Relaxed structures from a DFT study of these cases, among others:
- the reaction Al(acac)2* + F* + Hacac(g) → Al(acac)3* + HF(g) at a top Al atom (originally bonded to 5 F) on α-AlF3(11-20)
- the reaction Al(acac)3* → Al vacancy + Al(acac)3(g) at a top Al atom (originally bonded to 5 F) on α-AlF3(11-20)
- the reaction Al* + 3 F* → Al vacancy + AlF3(g) at a top Al atom (originally bonded to 5 F) on α-AlF3(11-20)
- the reaction Al* + 3 F* + 3 Hacac(g) → Al vacancy + Al(acac)3(g) + 3 HF(g) at a top Al atom (originally bonded to 5 F) on α-AlF3(11-20)
- the vacancy left by removing a top Al atom (originally bonded to 5 F) and 3 F on α-AlF3(11-20)
- the etch reaction AlF3(s) + 3 Hacac(g) → Al(acac)3(g) + 3 HF(g) of bulk AlF3 (R-3c)
- the reaction Al(acac)2* + F* + Sn(acac)2(g) → Al(acac)3* + SnF(acac)(g) at a top Al atom (originally bonded to 5 F) on α-AlF3(11-20)
- the reaction Al* + 3 F* + 3 Sn(acac)2(g) → Al vacancy + Al(acac)3(g) + 3 SnF(acac)(g) at a top Al atom (originally bonded to 5 F) on α-AlF3(11-20)

They can include metastable forms and reference structures, such as a clean host or a free molecule. Learned potentials proposed many of the starting structures, and made any amorphous part.

A slab (Al32C15F93H21O6), relaxed in r2SCAN+rVV10 with the first 20 atoms held:
167
Lattice="11.8504 0 0 4.3882 11.694 0 0 0 30" pbc="T T F"
F 0.965 1.328 6.005
F 8.915 1.521 6.021
F 5.028 4.251 6.005
F 12.96 4.435 6.013
F 9.062 7.156 6.022
F 5.164 7.356 6.008
F 13.143 10.1 6.006
F 9.213 10.267 6
F 6.961 2.878 6.901
F 11.018 5.801 6.902
F 15.077 8.724 6.902
F 7.287 11.648 6.902
Al 1.901 1.391 7.354
Al 7.961 1.445 7.357
Al 5.964 4.315 7.354
Al 12.016 4.366 7.356
Al 10.017 7.234 7.358
Al 4.225 7.288 7.354
Al 8.283 10.21 7.353
Al 14.081 10.161 7.354
F 12.882 2.876 7.974
F 5.093 5.801 7.971
F 9.157 8.725 7.973
F 13.209 11.647 7.974
F 6.491 0.773 8.128
F 3.369 2.072 8.114
F 10.555 3.688 8.142
F 2.762 6.618 8.14
F 11.489 7.92 8.102
F 15.54 10.837 8.148
F 7.419 4.988 8.162
F 6.828 9.529 8.163
F 5.379 3.418 8.744
F 13.495 9.265 8.744
F 1.318 0.496 8.756
F 8.55 2.328 8.769
F 12.592 5.257 8.759
F 9.437 6.347 8.765
F 4.804 8.173 8.765
F 8.864 11.105 8.757
F 3.057 4.346 9.203
F 11.172 10.196 9.199
F 10.859 1.415 9.253
F 7.121 7.26 9.268
Al 3.949 2.861 9.643
Al 12.062 8.704 9.635
Al 9.976 2.907 9.68
Al 8.023 5.781 9.691
Al 14.016 5.827 9.663
Al 6.21 8.729 9.703
Al 16.142 11.624 9.681
Al 10.29 11.679 9.654
F 4.924 1.421 10.115
F 8.994 4.339 10.14
F 13.034 7.266 10.113
F 5.258 10.183 10.144
F 10.655 8.085 10.538
F 7.295 0.61 10.587
F 2.549 2.239 10.559
F 11.377 3.531 10.599
F 6.62 5.181 10.625
F 3.538 6.427 10.628
F 7.623 9.357 10.608
F 14.745 10.998 10.606
F 4.576 3.721 11.096
F 13.421 4.974 11.144
F 12.671 9.578 11.087
F 9.683 10.836 11.148
F 0.548 0.774 11.154
F 9.35 2.063 11.17
F 8.671 6.616 11.173
F 5.551 7.887 11.183
F 7.001 2.91 11.599
F 11.05 5.809 11.594
F 15.06 8.702 11.594
F 7.317 11.653 11.61
Al 14.066 10.128 12.045
Al 1.973 1.42 12.061
Al 7.925 1.442 12.057
Al 5.955 4.312 12.06
Al 12.033 4.387 12.078
Al 4.101 7.246 12.134
Al 10.109 7.266 12.056
Al 8.281 10.208 12.053
F 12.892 2.879 12.51
F 5.039 5.783 12.537
F 9.18 8.732 12.49
F 13.205 11.645 12.486
F 11.529 7.868 12.922
F 6.507 0.949 13.032
F 3.37 2.022 12.971
F 10.597 3.787 12.986
F 6.884 9.625 13.019
F 15.45 10.707 13.047
F 7.338 4.902 13.07
F 2.692 6.717 13.144
F 1.351 0.563 13.537
F 5.361 3.45 13.477
F 13.489 9.224 13.456
F 8.533 2.191 13.621
F 12.569 5.171 13.603
F 9.519 6.43 13.567
F 4.779 8.076 13.604
F 8.839 10.997 13.598
F 11.297 10.381 13.722
F 10.864 1.402 13.78
F 7.14 7.259 13.819
F 3.013 4.36 13.894
Al 9.993 2.883 14.345
Al 16.158 11.636 14.345
Al 8.086 5.812 14.365
Al 6.228 8.725 14.366
Al 11.98 8.828 14.412
Al 10.258 11.685 14.384
Al 3.925 2.912 14.482
Al 13.968 5.761 14.655
F 8.991 4.302 14.8
F 5.263 10.185 14.802
F 4.94 1.443 14.869
F 10.447 8.574 15.131
O 12.652 7.167 15.224
O 2.546 2.157 15.398
O 3.488 6.542 15.549
F 10.779 2.894 15.806
O 4.565 3.933 15.825
O 12.879 9.74 15.772
F 11.152 0.049 15.885
F 7.57 5.938 15.934
F 6.862 8.67 15.894
F 10.751 11.48 15.96
O 13.584 4.713 16.127
H 11.279 5.127 16.159
H 10.13 6.467 16.342
C 12.065 7.128 16.432
H 3.756 8.806 16.503
H 7.615 11.643 16.512
C 2.385 1.91 16.644
C 4.141 6.702 16.637
C 11.082 6.051 16.692
H 5.884 11.691 16.84
C 5.118 4.409 16.855
H 7.042 3.584 17.046
C 12.775 9.406 16.984
C 2.452 0.478 17.067
C 4.102 8.08 17.238
C 1.905 4.253 17.298
C 4.886 5.721 17.292
C 12.263 8.136 17.346
H 5.748 2.5 17.567
C 2.146 2.904 17.584
C 6.089 3.536 17.584
H 5.08 8.374 17.616
H 14.046 10.937 17.684
H 10.957 5.857 17.755
C 13.128 10.435 17.996
H 12.335 11.189 17.979
H 2.624 0.376 18.137
H 3.395 8.084 18.074
H 5.435 6.045 18.166
H 13.74 6.206 18.207
H 11.87 8.005 18.345
C 13.633 5.164 18.49
H 2.126 2.617 18.626
H 6.265 3.872 18.604
H 12.651 5.029 18.951
H 13.223 10.024 18.999
H 2.532 4.905 19.236
